Computed properties of Zr4Rh4As3P (P-43m)

Zr4Rh4As3P was derived from ZrRhAs (F-43m; itself a constructed crystal) by replacing 25% of the As by P in an ordered pattern.

The geometry is from r2SCAN (our DFT code, 500 eV cutoff) under symmetry constraints. Single-point runs followed with G0W0@HSE06 (VASP). Values from PBEsol (our DFT code) follow a separate relaxation.

Computing times, on virtual CPUs of a shared AMD EPYC server
Method | k-points | One run
r2SCAN (our DFT code) | 4×4×4 | 27 s on 1 CPU
PBEsol (our DFT code) | 4×4×4 | 20 s on 1 CPU
TASK (VASP) | 4×4×4 | not given
HSE06 (our DFT code) | 3×3×3 | 45 s on 2 CPUs
G0W0@HSE06 (VASP) | 2×2×2 | not given
evGW0@r2SCAN (VASP) | 2×2×2 | not given
One run is the wall time to compute the 12-atom cell from scratch, at fixed geometry with those k-points, plus any analysis of its bands, orbitals and charges, which differs between methods.

The G0W0@HSE06 gap is rough, as its basis and k-mesh aren't fully converged. The formation energy's elemental references include orthorhombic P.

Property | r2SCAN | G0W0@HSE06 | PBEsol
Band gap (eV) | 1.48 | 1.93 | 1.35
Formation energy (eV/atom) | −1.167 | n/a | −1.047
Volume per atom (Å³) | 18.40 | n/a | 18.03
Mean static permittivity | 21.3 | n/a | 22.5
Bulk modulus (GPa) | n/a | n/a | 166

In r2SCAN the gap is indirect; the valence edge is mainly Zr d. The self-consistent evGW0@r2SCAN in the program VASP gives a band gap of 1.86 eV.

At 0 K, r2SCAN finds no imaginary vibration at the zone centre. Its r2SCAN energy of mixing from ZrRhAs and ZrRhP in the F-43m structure is +3 meV/atom.

The crystal is cubic (P-43m). Its primitive cell in POSCAR format:
Zr4Rh4As3P
1.0
0 0 6.0445
6.0445 0 0
0 6.0445 0
P As Zr Rh
1 3 4 4
Direct
0.5 0.5 0.5
0.5 0 0
0 0.5 0
0 0 0.5
0 0 0
0 0.5 0.5
0.5 0 0.5
0.5 0.5 0
0.7472 0.7472 0.7472
0.7472 0.2528 0.2528
0.2528 0.7472 0.2528
0.2528 0.2528 0.7472